Relaxed structures from a DFT study of interstitial B at the prismatic ⟨a⟩ edge dislocation in Ru (P63/mmc)

They can include metastable forms and reference structures, such as a clean host or a free molecule. Learned potentials proposed many of the starting structures, and made any amorphous part.

The defect in the dipole's cell (BRu648), relaxed in PBEsol with the first 416 atoms held:
649
Lattice="36.5623 0 0 1.2785 27.9945 0 0 0 8.4954" pbc="T T T"
Ru 33.139 1.44 0.001
Ru 16.396 1.511 0.001
Ru 13.59 1.647 0.001
Ru 35.95 1.571 0.001
Ru 2.203 1.706 0.001
Ru 5.069 1.844 0.001
Ru 10.767 1.772 0.001
Ru 7.897 1.909 0.001
Ru 17.89 3.741 0.001
Ru 31.65 3.666 0.001
Ru 34.426 3.784 0.001
Ru 0.657 3.914 0.001
Ru 15.121 3.865 0.001
Ru 12.313 3.998 0.001
Ru 3.474 4.056 0.001
Ru 9.509 4.143 0.001
Ru 6.395 4.243 0.001
Ru 22.066 5.915 0.001
Ru 24.777 5.869 0.001
Ru 27.488 5.876 0.001
Ru 30.207 5.932 0.001
Ru 19.352 6 0.001
Ru 32.933 6.026 0.001
Ru 16.627 6.112 0.001
Ru 35.669 6.143 0.001
Ru 13.882 6.231 0.001
Ru 1.887 6.271 0.001
Ru 4.671 6.44 0
Ru 8.126 6.424 0.002
Ru 11.076 6.373 0.001
Ru 23.445 8.224 0.001
Ru 26.122 8.202 0.002
Ru 28.802 8.229 0.001
Ru 20.774 8.295 0.001
Ru 31.477 8.304 0.001
Ru 18.115 8.397 0.001
Ru 34.137 8.417 0.001
Ru 15.479 8.521 0.001
Ru 36.764 8.554 0.001
Ru 2.775 8.739 0.001
Ru 12.884 8.674 0.001
Ru 5.314 8.927 0
Ru 10.343 8.872 0.001
Ru 7.816 8.973 0
Ru 24.787 10.545 0.002
Ru 27.44 10.544 0.001
Ru 22.142 10.601 0.001
Ru 30.089 10.6 0.002
Ru 19.509 10.702 0.001
Ru 32.725 10.705 0.001
Ru 16.89 10.828 0.001
Ru 35.343 10.842 0.001
Ru 1.378 11.002 0.001
Ru 14.286 10.968 0.001
Ru 11.699 11.111 0
Ru 3.963 11.15 0
Ru 9.12 11.232 0
Ru 6.54 11.268 0
Ru 18.256 13.143 0.001
Ru 33.964 13.14 0.001
Ru 15.657 13.281 0.001
Ru 36.562 13.297 0.001
Ru 2.6 13.446 0.001
Ru 13.059 13.422 0.001
Ru 10.453 13.534 0
Ru 5.211 13.555 0
Ru 7.834 13.588 0
Ru 17.01 15.596 0.001
Ru 35.2 15.591 0.001
Ru 1.245 15.732 0.001
Ru 14.404 15.726 0.001
Ru 3.868 15.844 0.001
Ru 11.784 15.834 0.001
Ru 6.508 15.903 0
Ru 9.151 15.898 0
Ru 15.769 18.034 0.001
Ru 36.43 18.025 0.001
Ru 2.503 18.141 0.001
Ru 13.133 18.141 0.001
Ru 5.159 18.216 0.001
Ru 7.822 18.243 0
Ru 10.483 18.217 0.001
Ru 1.092 20.422 0.001
Ru 14.523 20.439 0.001
Ru 3.776 20.514 0.001
Ru 11.845 20.524 0.001
Ru 6.469 20.566 0.001
Ru 9.158 20.57 0.001
Ru 2.343 22.786 0.001
Ru 13.249 22.813 0.001
Ru 5.077 22.868 0.001
Ru 7.804 22.904 0.001
Ru 10.526 22.884 0.001
Ru 37.432 25.022 0.001
Ru 3.651 25.136 0.001
Ru 14.694 25.067 0.001
Ru 6.417 25.216 0.001
Ru 9.171 25.229 0.001
Ru 11.925 25.176 0.001
Ru 35.924 27.229 0.001
Ru 16.175 27.292 0.001
Ru 2.173 27.36 0.001
Ru 13.38 27.418 0.001
Ru 4.981 27.483 0.001
Ru 10.567 27.534 0.001
Ru 7.786 27.562 0.001
Ru 14.957 0.839 2.125
Ru 34.579 0.771 2.125
Ru 0.827 0.902 2.125
Ru 3.659 1.037 2.125
Ru 12.157 0.965 2.125
Ru 6.496 1.134 2.125
Ru 9.307 1.102 2.125
Ru 16.472 3.05 2.125
Ru 33.07 2.978 2.125
Ru 35.86 3.106 2.125
Ru 2.108 3.243 2.125
Ru 13.678 3.187 2.125
Ru 10.872 3.315 2.124
Ru 4.968 3.399 2.125
Ru 7.934 3.515 2.124
Ru 23.413 5.112 2.125
Ru 26.134 5.093 2.125
Ru 28.861 5.13 2.125
Ru 20.689 5.183 2.125
Ru 31.595 5.213 2.125
Ru 17.957 5.288 2.125
Ru 34.339 5.323 2.125
Ru 0.541 5.446 2.125
Ru 15.217 5.404 2.125
Ru 12.43 5.527 2.125
Ru 3.346 5.568 2.125
Ru 6.318 5.638 2.125
Ru 9.603 5.611 2.124
Ru 24.779 7.427 2.125
Ru 27.469 7.432 2.125
Ru 22.092 7.472 2.125
Ru 30.161 7.484 2.125
Ru 19.414 7.556 2.125
Ru 32.845 7.577 2.125
Ru 16.748 7.666 2.125
Ru 35.508 7.695 2.125
Ru 1.57 7.84 2.125
Ru 14.112 7.795 2.125
Ru 4.108 8.04 2.125
Ru 6.596 8.019 2.122
Ru 11.534 7.96 2.124
Ru 9.025 8.075 2.125
Ru 23.453 9.779 2.125
Ru 26.115 9.755 2.125
Ru 28.778 9.782 2.125
Ru 20.803 9.855 2.125
Ru 31.433 9.858 2.125
Ru 18.169 9.961 2.125
Ru 34.069 9.974 2.125
Ru 15.552 10.085 2.125
Ru 36.681 10.11 2.125
Ru 12.957 10.219 2.124
Ru 2.706 10.267 2.124
Ru 5.28 10.43 2.124
Ru 10.38 10.374 2.124
Ru 7.823 10.495 2.124
Ru 19.533 12.269 2.125
Ru 32.691 12.267 2.125
Ru 16.926 12.399 2.125
Ru 35.298 12.409 2.125
Ru 14.328 12.541 2.125
Ru 1.331 12.571 2.125
Ru 3.927 12.704 2.124
Ru 11.735 12.678 2.124
Ru 6.529 12.803 2.124
Ru 9.135 12.777 2.124
Ru 33.936 14.703 2.125
Ru 15.679 14.852 2.125
Ru 36.534 14.86 2.125
Ru 2.579 14.997 2.124
Ru 13.073 14.981 2.124
Ru 5.198 15.096 2.124
Ru 7.83 15.126 2.124
Ru 10.457 15.081 2.124
Ru 1.212 17.295 2.125
Ru 14.427 17.294 2.125
Ru 3.847 17.399 2.124
Ru 11.796 17.395 2.124
Ru 6.497 17.454 2.124
Ru 9.149 17.451 2.124
Ru 2.46 19.695 2.125
Ru 13.163 19.7 2.124
Ru 5.136 19.769 2.124
Ru 7.815 19.795 2.124
Ru 10.493 19.772 2.124
Ru 1.005 21.973 2.125
Ru 14.585 21.995 2.125
Ru 3.73 22.066 2.125
Ru 6.45 22.121 2.124
Ru 9.16 22.127 2.124
Ru 11.872 22.081 2.124
Ru 2.289 24.333 2.125
Ru 5.052 24.422 2.124
Ru 10.537 24.442 2.125
Ru 13.284 24.367 2.125
Ru 7.796 24.463 2.124
Ru 14.748 26.611 2.125
Ru 37.363 26.559 2.125
Ru 3.606 26.682 2.125
Ru 11.949 26.733 2.125
Ru 6.4 26.777 2.125
Ru 9.174 26.795 2.124
Ru 33.139 1.44 4.249
Ru 16.396 1.511 4.249
Ru 13.59 1.647 4.249
Ru 35.95 1.571 4.249
Ru 2.203 1.706 4.249
Ru 5.069 1.844 4.248
Ru 10.767 1.772 4.249
Ru 7.897 1.909 4.248
Ru 17.89 3.741 4.249
Ru 31.65 3.666 4.249
Ru 34.426 3.784 4.249
Ru 0.657 3.914 4.249
Ru 15.121 3.864 4.249
Ru 12.313 3.998 4.249
Ru 3.474 4.056 4.248
Ru 9.509 4.143 4.249
Ru 6.395 4.243 4.249
Ru 22.066 5.915 4.249
Ru 24.777 5.869 4.249
Ru 27.488 5.876 4.249
Ru 30.207 5.932 4.249
Ru 19.352 6 4.249
Ru 32.933 6.026 4.249
Ru 16.627 6.112 4.249
Ru 35.669 6.143 4.249
Ru 13.882 6.231 4.248
Ru 1.887 6.271 4.248
Ru 4.671 6.439 4.248
Ru 8.126 6.424 4.25
Ru 11.076 6.373 4.249
Ru 23.445 8.224 4.249
Ru 26.122 8.202 4.249
Ru 28.802 8.229 4.249
Ru 20.774 8.295 4.249
Ru 31.477 8.304 4.249
Ru 18.115 8.397 4.249
Ru 34.137 8.417 4.249
Ru 15.479 8.521 4.249
Ru 36.764 8.554 4.249
Ru 2.775 8.739 4.248
Ru 12.884 8.674 4.248
Ru 5.314 8.927 4.248
Ru 10.343 8.872 4.249
Ru 7.816 8.973 4.247
Ru 24.787 10.545 4.249
Ru 27.44 10.544 4.249
Ru 22.142 10.601 4.249
Ru 30.089 10.6 4.249
Ru 19.509 10.702 4.249
Ru 32.725 10.705 4.249
Ru 16.89 10.828 4.249
Ru 35.343 10.842 4.249
Ru 1.378 11.002 4.248
Ru 14.286 10.968 4.249
Ru 11.699 11.111 4.248
Ru 3.963 11.15 4.248
Ru 9.12 11.232 4.248
Ru 6.54 11.268 4.248
Ru 18.256 13.143 4.249
Ru 33.964 13.14 4.249
Ru 15.657 13.281 4.249
Ru 36.562 13.297 4.249
Ru 2.6 13.446 4.248
Ru 13.059 13.422 4.248
Ru 10.453 13.534 4.248
Ru 5.211 13.555 4.248
Ru 7.834 13.588 4.248
Ru 17.01 15.596 4.249
Ru 35.2 15.591 4.249
Ru 1.245 15.732 4.248
Ru 14.404 15.726 4.248
Ru 3.868 15.844 4.248
Ru 11.784 15.834 4.248
Ru 6.508 15.903 4.248
Ru 9.151 15.898 4.248
Ru 15.769 18.034 4.249
Ru 36.43 18.025 4.249
Ru 2.503 18.141 4.248
Ru 13.133 18.141 4.248
Ru 5.159 18.216 4.248
Ru 7.822 18.243 4.248
Ru 10.483 18.217 4.248
Ru 1.092 20.422 4.249
Ru 14.523 20.439 4.248
Ru 3.776 20.514 4.248
Ru 11.845 20.524 4.248
Ru 6.469 20.566 4.248
Ru 9.158 20.57 4.248
Ru 2.343 22.786 4.249
Ru 13.249 22.813 4.248
Ru 5.077 22.868 4.248
Ru 7.804 22.904 4.248
Ru 10.526 22.884 4.248
Ru 37.432 25.022 4.249
Ru 3.651 25.136 4.249
Ru 14.694 25.067 4.249
Ru 6.417 25.216 4.248
Ru 9.171 25.229 4.248
Ru 11.925 25.176 4.248
Ru 35.924 27.229 4.249
Ru 16.175 27.292 4.249
Ru 2.173 27.36 4.249
Ru 13.38 27.418 4.249
Ru 4.981 27.483 4.249
Ru 10.567 27.534 4.248
Ru 7.786 27.562 4.248
Ru 14.957 0.839 6.372
Ru 34.579 0.771 6.373
Ru 0.827 0.902 6.372
Ru 3.659 1.037 6.372
Ru 12.157 0.965 6.373
Ru 6.496 1.134 6.372
Ru 9.307 1.102 6.372
Ru 16.472 3.05 6.373
Ru 33.07 2.978 6.373
Ru 35.86 3.106 6.372
Ru 2.108 3.243 6.372
Ru 13.678 3.187 6.373
Ru 10.872 3.315 6.372
Ru 4.968 3.399 6.372
Ru 7.934 3.515 6.372
Ru 23.413 5.112 6.373
Ru 26.134 5.093 6.373
Ru 28.861 5.13 6.373
Ru 20.689 5.183 6.373
Ru 31.595 5.213 6.373
Ru 17.957 5.288 6.373
Ru 34.339 5.323 6.372
Ru 0.541 5.446 6.372
Ru 15.217 5.404 6.373
Ru 12.43 5.527 6.373
Ru 3.346 5.568 6.373
Ru 6.318 5.638 6.373
Ru 9.602 5.611 6.372
Ru 24.779 7.427 6.373
Ru 27.469 7.432 6.373
Ru 22.092 7.472 6.373
Ru 30.161 7.484 6.373
Ru 19.414 7.556 6.373
Ru 32.845 7.577 6.372
Ru 16.748 7.666 6.373
Ru 35.508 7.695 6.373
Ru 1.57 7.84 6.373
Ru 14.112 7.795 6.372
Ru 4.108 8.04 6.372
Ru 6.596 8.019 6.37
Ru 11.534 7.96 6.372
Ru 9.025 8.075 6.372
Ru 23.453 9.779 6.373
Ru 26.115 9.755 6.373
Ru 28.778 9.782 6.373
Ru 20.803 9.855 6.373
Ru 31.433 9.858 6.373
Ru 18.169 9.961 6.373
Ru 34.069 9.974 6.373
Ru 15.552 10.085 6.372
Ru 36.681 10.11 6.372
Ru 12.957 10.219 6.372
Ru 2.706 10.267 6.372
Ru 5.28 10.43 6.371
Ru 10.38 10.374 6.372
Ru 7.823 10.495 6.371
Ru 19.533 12.269 6.373
Ru 32.691 12.267 6.373
Ru 16.926 12.399 6.372
Ru 35.298 12.409 6.372
Ru 14.328 12.541 6.372
Ru 1.331 12.571 6.372
Ru 3.927 12.704 6.372
Ru 11.735 12.678 6.372
Ru 6.529 12.803 6.371
Ru 9.135 12.777 6.371
Ru 33.936 14.703 6.373
Ru 15.679 14.852 6.372
Ru 36.534 14.86 6.372
Ru 2.579 14.997 6.372
Ru 13.073 14.981 6.372
Ru 5.198 15.096 6.371
Ru 7.83 15.126 6.372
Ru 10.457 15.081 6.371
Ru 1.212 17.295 6.372
Ru 14.427 17.294 6.372
Ru 3.847 17.399 6.372
Ru 11.796 17.395 6.372
Ru 6.497 17.454 6.372
Ru 9.149 17.451 6.372
Ru 2.46 19.695 6.372
Ru 13.163 19.7 6.372
Ru 5.136 19.769 6.372
Ru 7.815 19.795 6.372
Ru 10.493 19.772 6.372
Ru 1.005 21.973 6.372
Ru 14.585 21.995 6.372
Ru 3.73 22.066 6.372
Ru 6.45 22.121 6.372
Ru 9.16 22.127 6.372
Ru 11.872 22.081 6.372
Ru 2.289 24.333 6.372
Ru 5.052 24.422 6.372
Ru 10.537 24.442 6.372
Ru 13.284 24.367 6.372
Ru 7.796 24.463 6.372
Ru 14.748 26.611 6.372
Ru 37.363 26.559 6.372
Ru 3.606 26.682 6.372
Ru 11.949 26.733 6.372
Ru 6.4 26.777 6.372
Ru 9.174 26.795 6.372
Ru 22.002 1.237 0.001
Ru 24.769 1.178 0.001
Ru 27.538 1.206 0.001
Ru 30.345 1.327 0.001
Ru 19.191 1.384 0.001
Ru 23.404 3.543 0.001
Ru 26.14 3.525 0.001
Ru 20.661 3.622 0.001
Ru 28.883 3.573 0.001
Ru 23.478 12.914 0.002
Ru 26.107 12.873 0.001
Ru 28.737 12.908 0.002
Ru 20.863 13.011 0.002
Ru 31.356 13.005 0.001
Ru 24.796 15.215 0.002
Ru 27.406 15.208 0.002
Ru 22.197 15.317 0.001
Ru 30.008 15.301 0.002
Ru 19.606 15.45 0.001
Ru 32.602 15.436 0.001
Ru 26.096 17.513 0.002
Ru 23.538 17.612 0.002
Ru 28.652 17.594 0.002
Ru 31.229 17.739 0.002
Ru 20.964 17.763 0.001
Ru 18.376 17.903 0.001
Ru 33.817 17.885 0.001
Ru 24.882 19.922 0
Ru 27.307 19.913 0.003
Ru 29.808 20.014 0.001
Ru 22.377 20.051 0.002
Ru 19.799 20.198 0.001
Ru 32.375 20.17 0.001
Ru 17.176 20.326 0.001
Ru 34.997 20.302 0.001
B 26.057 21.887 0.008
Ru 24.076 22.317 0
Ru 28.041 22.281 0
Ru 30.761 22.429 0.001
Ru 21.375 22.459 0.001
Ru 18.688 22.589 0.001
Ru 33.451 22.556 0.001
Ru 15.964 22.709 0.001
Ru 36.183 22.677 0.001
Ru 26.059 24.307 0.002
Ru 29.077 24.643 0.001
Ru 23.019 24.68 0.001
Ru 20.232 24.82 0.001
Ru 31.881 24.779 0.001
Ru 17.45 24.948 0.001
Ru 34.67 24.901 0.001
Ru 24.654 26.826 0.001
Ru 27.445 26.81 0.001
Ru 21.775 27.025 0.001
Ru 30.317 26.979 0.001
Ru 33.131 27.108 0.001
Ru 18.972 27.162 0.001
Ru 23.387 0.423 2.123
Ru 26.15 0.405 2.123
Ru 28.975 0.526 2.125
Ru 20.559 0.572 2.125
Ru 31.773 0.647 2.125
Ru 17.764 0.706 2.125
Ru 22.022 2.804 2.125
Ru 24.769 2.752 2.126
Ru 27.518 2.771 2.125
Ru 19.25 2.925 2.125
Ru 30.289 2.868 2.125
Ru 24.786 12.1 2.126
Ru 27.43 12.098 2.126
Ru 22.152 12.161 2.125
Ru 30.067 12.158 2.125
Ru 26.101 14.414 2.124
Ru 23.48 14.46 2.126
Ru 28.724 14.452 2.126
Ru 20.874 14.57 2.126
Ru 31.334 14.559 2.126
Ru 18.277 14.711 2.125
Ru 27.387 16.745 2.125
Ru 24.804 16.759 2.125
Ru 22.228 16.885 2.124
Ru 29.965 16.864 2.123
Ru 19.639 17.017 2.125
Ru 32.557 16.999 2.125
Ru 17.041 17.163 2.126
Ru 35.156 17.155 2.125
Ru 26.096 19.03 2.139
Ru 23.575 19.127 2.123
Ru 28.61 19.096 2.125
Ru 21.033 19.317 2.123
Ru 31.151 19.284 2.122
Ru 33.735 19.445 2.125
Ru 18.443 19.469 2.125
Ru 15.816 19.595 2.125
Ru 36.364 19.579 2.125
Ru 29.442 21.549 2.143
Ru 22.704 21.586 2.138
Ru 32.132 21.731 2.131
Ru 20.006 21.76 2.13
Ru 17.284 21.881 2.126
Ru 34.865 21.853 2.126
Ru 24.352 23.813 2.147
Ru 27.739 23.766 2.145
Ru 21.591 23.998 2.124
Ru 30.52 23.962 2.124
Ru 18.795 24.135 2.126
Ru 33.325 24.095 2.127
Ru 36.089 24.216 2.125
Ru 16.039 24.255 2.125
Ru 26.055 25.99 2.123
Ru 23.173 26.197 2.124
Ru 28.912 26.159 2.125
Ru 31.769 26.306 2.126
Ru 20.333 26.352 2.125
Ru 34.567 26.436 2.125
Ru 17.537 26.488 2.125
Ru 25.999 21.638 2.207
Ru 22.002 1.238 4.249
Ru 24.769 1.177 4.249
Ru 27.537 1.206 4.249
Ru 30.345 1.327 4.249
Ru 19.191 1.384 4.249
Ru 23.404 3.543 4.249
Ru 26.14 3.525 4.249
Ru 20.661 3.622 4.249
Ru 28.883 3.574 4.249
Ru 23.478 12.913 4.249
Ru 26.107 12.874 4.249
Ru 28.738 12.908 4.249
Ru 20.863 13.012 4.249
Ru 31.355 13.006 4.249
Ru 24.797 15.216 4.25
Ru 27.405 15.206 4.249
Ru 22.198 15.32 4.249
Ru 30.007 15.305 4.249
Ru 19.606 15.448 4.249
Ru 32.602 15.433 4.249
Ru 26.099 17.499 4.249
Ru 23.545 17.617 4.249
Ru 28.648 17.591 4.25
Ru 31.227 17.742 4.249
Ru 20.966 17.767 4.249
Ru 18.377 17.904 4.249
Ru 33.816 17.886 4.249
Ru 24.889 19.946 4.25
Ru 22.373 20.02 4.249
Ru 29.82 19.974 4.249
Ru 19.805 20.195 4.249
Ru 32.37 20.165 4.249
Ru 17.177 20.327 4.249
Ru 34.997 20.302 4.249
Ru 24.246 22.336 4.25
Ru 27.837 22.316 4.249
Ru 30.697 22.433 4.249
Ru 21.434 22.463 4.248
Ru 18.694 22.59 4.249
Ru 33.444 22.556 4.249
Ru 15.966 22.709 4.249
Ru 36.18 22.677 4.249
Ru 26.053 24.355 4.249
Ru 29.067 24.631 4.249
Ru 23.026 24.672 4.249
Ru 20.241 24.815 4.248
Ru 31.872 24.773 4.249
Ru 17.452 24.948 4.249
Ru 34.668 24.901 4.249
Ru 24.656 26.837 4.249
Ru 27.441 26.82 4.249
Ru 21.779 27.023 4.249
Ru 30.314 26.976 4.249
Ru 33.131 27.107 4.249
Ru 18.973 27.161 4.249
Ru 27.305 19.958 4.252
Ru 25.995 21.638 6.302
Ru 24.352 23.814 6.35
Ru 23.386 0.423 6.375
Ru 26.15 0.405 6.375
Ru 28.974 0.526 6.373
Ru 20.559 0.572 6.373
Ru 31.773 0.647 6.372
Ru 17.764 0.706 6.372
Ru 22.022 2.804 6.373
Ru 24.769 2.752 6.372
Ru 27.518 2.771 6.373
Ru 19.25 2.925 6.373
Ru 30.289 2.868 6.373
Ru 24.786 12.099 6.373
Ru 27.43 12.098 6.373
Ru 22.152 12.161 6.373
Ru 30.067 12.158 6.373
Ru 26.101 14.414 6.375
Ru 23.48 14.46 6.372
Ru 28.724 14.452 6.373
Ru 20.875 14.57 6.372
Ru 31.334 14.559 6.372
Ru 18.277 14.711 6.373
Ru 27.387 16.745 6.374
Ru 24.804 16.759 6.374
Ru 22.228 16.885 6.375
Ru 29.965 16.864 6.376
Ru 19.639 17.017 6.373
Ru 32.557 16.998 6.373
Ru 17.041 17.163 6.372
Ru 35.156 17.155 6.372
Ru 26.096 19.029 6.36
Ru 23.575 19.127 6.374
Ru 28.61 19.096 6.374
Ru 21.033 19.317 6.375
Ru 31.151 19.284 6.376
Ru 33.735 19.445 6.373
Ru 18.443 19.469 6.372
Ru 15.816 19.595 6.372
Ru 36.364 19.578 6.373
Ru 29.442 21.548 6.355
Ru 22.705 21.586 6.358
Ru 32.132 21.73 6.367
Ru 20.007 21.76 6.367
Ru 17.284 21.881 6.372
Ru 34.865 21.853 6.372
Ru 27.738 23.766 6.352
Ru 21.591 23.998 6.373
Ru 30.52 23.962 6.374
Ru 18.795 24.135 6.371
Ru 33.325 24.094 6.371
Ru 36.089 24.216 6.372
Ru 16.039 24.255 6.372
Ru 26.055 25.99 6.376
Ru 23.172 26.198 6.372
Ru 28.912 26.159 6.372
Ru 31.769 26.306 6.372
Ru 20.333 26.352 6.372
Ru 34.567 26.436 6.373
Ru 17.537 26.488 6.372

The defect in the perfect supercell (BRu256), relaxed in PBEsol with the first 40 atoms held:
257
Lattice="21.528 0 0 10.764 18.6438 0 0 0 8.4954" pbc="T T T"
Ru 13.453 1.553 0
Ru 13.453 6.214 0
Ru 9.417 8.544 0
Ru 17.49 8.544 0
Ru 21.526 10.874 0
Ru 24.217 10.874 0
Ru 26.908 10.874 0
Ru 22.872 13.205 0
Ru 25.563 13.205 0
Ru 24.217 15.535 0
Ru 13.457 3.108 2.124
Ru 12.111 5.439 2.124
Ru 14.802 5.439 2.124
Ru 10.766 7.769 2.124
Ru 13.457 7.769 2.124
Ru 16.148 7.769 2.124
Ru 6.729 10.1 2.124
Ru 20.184 10.1 2.124
Ru 24.221 12.43 2.124
Ru 24.221 17.091 2.124
Ru 13.453 1.553 4.248
Ru 13.453 6.214 4.248
Ru 9.417 8.544 4.248
Ru 17.49 8.544 4.248
Ru 21.526 10.874 4.248
Ru 24.217 10.874 4.248
Ru 26.908 10.874 4.248
Ru 22.872 13.205 4.248
Ru 25.563 13.205 4.248
Ru 24.217 15.535 4.248
Ru 13.457 3.108 6.372
Ru 12.111 5.439 6.372
Ru 14.802 5.439 6.372
Ru 10.766 7.769 6.372
Ru 13.457 7.769 6.372
Ru 16.148 7.769 6.372
Ru 6.729 10.1 6.372
Ru 20.184 10.1 6.372
Ru 24.221 12.43 6.372
Ru 24.221 17.091 6.372
Ru 2.69 1.57 0.015
Ru 5.407 1.568 0.035
Ru 8.082 1.554 0.002
Ru 10.768 1.554 0.002
Ru 16.138 1.554 0.002
Ru 18.824 1.554 0.002
Ru 21.499 1.568 0.034
Ru 4.041 3.896 0.002
Ru 6.733 3.891 0.002
Ru 9.421 3.885 0.001
Ru 12.109 3.884 0.001
Ru 14.797 3.884 0.001
Ru 17.485 3.886 0.001
Ru 20.173 3.892 0.002
Ru 22.865 3.897 0.003
Ru 5.384 6.22 -0.001
Ru 8.075 6.217 0.002
Ru 10.763 6.214 0.001
Ru 16.142 6.214 0.001
Ru 18.831 6.217 0.001
Ru 21.522 6.22 0
Ru 24.217 6.22 0
Ru 6.727 8.546 0
Ru 12.108 8.542 0.001
Ru 14.798 8.542 0.001
Ru 20.179 8.546 0.001
Ru 22.871 8.547 0
Ru 25.563 8.547 0.001
Ru 8.07 10.873 0.001
Ru 10.76 10.868 0.002
Ru 13.454 10.869 0.001
Ru 16.146 10.868 0.002
Ru 18.836 10.872 0.001
Ru 9.413 13.198 0
Ru 12.104 13.194 0.003
Ru 14.803 13.194 0.003
Ru 17.494 13.198 0.001
Ru 20.183 13.203 0
Ru 28.251 13.203 0.001
Ru 10.755 15.522 0.003
Ru 13.454 15.503 0.035
Ru 16.153 15.522 0.004
Ru 18.841 15.532 0
Ru 21.529 15.534 0.001
Ru 26.905 15.534 0.001
Ru 29.594 15.532 0
Ru 12.094 17.858 0.016
Ru 14.815 17.858 0.016
Ru 17.505 17.865 0.003
Ru 20.188 17.866 0
Ru 22.874 17.866 0.001
Ru 25.561 17.866 0.001
Ru 28.246 17.866 0
Ru 30.93 17.865 0.003
Ru 1.333 0.786 2.112
Ru 4.053 0.786 2.112
Ru 6.745 0.778 2.124
Ru 9.428 0.777 2.126
Ru 12.114 0.778 2.124
Ru 14.8 0.778 2.125
Ru 17.486 0.778 2.127
Ru 20.17 0.778 2.125
Ru 2.693 3.14 2.092
Ru 5.392 3.121 2.124
Ru 8.081 3.111 2.127
Ru 10.769 3.11 2.125
Ru 16.145 3.11 2.125
Ru 18.833 3.111 2.126
Ru 21.522 3.121 2.123
Ru 4.042 5.449 2.124
Ru 6.733 5.445 2.126
Ru 9.423 5.441 2.125
Ru 17.491 5.441 2.125
Ru 20.18 5.445 2.126
Ru 22.872 5.449 2.124
Ru 5.386 7.775 2.124
Ru 8.076 7.771 2.124
Ru 18.838 7.771 2.124
Ru 21.528 7.775 2.124
Ru 24.22 7.774 2.124
Ru 9.419 10.098 2.125
Ru 12.111 10.096 2.125
Ru 14.803 10.096 2.125
Ru 17.495 10.098 2.124
Ru 22.876 10.101 2.124
Ru 25.566 10.101 2.124
Ru 8.071 12.426 2.124
Ru 10.762 12.424 2.127
Ru 13.457 12.423 2.127
Ru 16.152 12.423 2.126
Ru 18.843 12.426 2.124
Ru 21.532 12.43 2.124
Ru 26.911 12.429 2.124
Ru 12.105 14.747 2.125
Ru 14.81 14.746 2.124
Ru 9.414 14.752 2.125
Ru 17.501 14.752 2.125
Ru 20.189 14.758 2.125
Ru 22.877 14.759 2.124
Ru 25.565 14.76 2.124
Ru 28.253 14.758 2.125
Ru 10.739 17.075 2.092
Ru 13.457 17.073 2.112
Ru 16.176 17.075 2.093
Ru 18.85 17.089 2.125
Ru 21.536 17.09 2.124
Ru 26.907 17.09 2.124
Ru 29.592 17.089 2.125
Ru 5.407 1.568 4.239
Ru 8.081 1.553 4.248
Ru 10.767 1.554 4.248
Ru 16.138 1.554 4.249
Ru 18.826 1.554 4.249
Ru 21.499 1.569 4.239
Ru 2.689 1.664 4.185
Ru 4.034 3.896 4.249
Ru 6.731 3.891 4.248
Ru 9.42 3.885 4.249
Ru 12.109 3.884 4.248
Ru 14.797 3.884 4.248
Ru 17.486 3.885 4.249
Ru 20.174 3.891 4.249
Ru 22.872 3.896 4.249
Ru 5.385 6.224 4.248
Ru 8.075 6.217 4.248
Ru 10.763 6.214 4.248
Ru 16.142 6.214 4.248
Ru 18.831 6.218 4.248
Ru 21.52 6.223 4.248
Ru 24.217 6.221 4.248
Ru 6.726 8.546 4.248
Ru 12.108 8.542 4.248
Ru 14.798 8.542 4.248
Ru 20.18 8.546 4.248
Ru 22.871 8.547 4.248
Ru 25.563 8.547 4.248
Ru 8.07 10.873 4.248
Ru 10.761 10.868 4.249
Ru 13.453 10.87 4.25
Ru 16.146 10.869 4.248
Ru 18.837 10.873 4.248
Ru 9.411 13.195 4.25
Ru 12.104 13.195 4.249
Ru 14.803 13.194 4.25
Ru 17.496 13.195 4.249
Ru 20.183 13.202 4.248
Ru 28.251 13.203 4.249
Ru 13.454 15.503 4.24
Ru 16.156 15.528 4.25
Ru 18.842 15.531 4.248
Ru 21.53 15.534 4.248
Ru 26.905 15.534 4.249
Ru 29.593 15.531 4.248
Ru 12.013 17.81 4.188
Ru 14.896 17.809 4.185
Ru 17.501 17.858 4.25
Ru 20.193 17.864 4.248
Ru 22.873 17.866 4.248
Ru 25.561 17.866 4.248
Ru 28.242 17.865 4.25
Ru 10.752 15.529 4.251
Ru 30.934 17.86 4.251
B 2.692 0 5.311
Ru 1.252 0.834 6.437
Ru 4.134 0.833 6.435
Ru 6.74 0.784 6.372
Ru 9.432 0.778 6.372
Ru 12.113 0.778 6.372
Ru 14.801 0.778 6.373
Ru 17.482 0.779 6.373
Ru 20.174 0.785 6.373
Ru 2.693 3.14 6.383
Ru 5.395 3.115 6.372
Ru 8.082 3.112 6.373
Ru 10.769 3.109 6.372
Ru 16.145 3.11 6.373
Ru 18.832 3.112 6.374
Ru 21.519 3.115 6.373
Ru 4.042 5.448 6.372
Ru 6.736 5.449 6.372
Ru 9.423 5.441 6.372
Ru 17.491 5.441 6.372
Ru 20.178 5.449 6.373
Ru 22.871 5.449 6.372
Ru 5.385 7.775 6.372
Ru 8.076 7.771 6.372
Ru 18.838 7.771 6.373
Ru 21.528 7.774 6.372
Ru 24.221 7.773 6.372
Ru 9.42 10.098 6.373
Ru 12.111 10.096 6.373
Ru 14.803 10.096 6.373
Ru 17.494 10.098 6.373
Ru 22.876 10.101 6.372
Ru 25.566 10.101 6.372
Ru 8.071 12.426 6.373
Ru 10.761 12.419 6.374
Ru 13.457 12.422 6.374
Ru 16.154 12.42 6.373
Ru 18.843 12.426 6.373
Ru 21.532 12.43 6.372
Ru 26.911 12.43 6.372
Ru 12.113 14.747 6.373
Ru 14.803 14.747 6.373
Ru 9.415 14.752 6.374
Ru 17.5 14.752 6.373
Ru 20.188 14.758 6.372
Ru 22.877 14.759 6.372
Ru 25.565 14.76 6.372
Ru 28.254 14.759 6.372
Ru 13.458 16.979 6.438
Ru 10.74 17.076 6.384
Ru 16.175 17.075 6.383
Ru 18.849 17.09 6.373
Ru 21.536 17.089 6.373
Ru 26.907 17.09 6.373
Ru 29.593 17.09 6.374
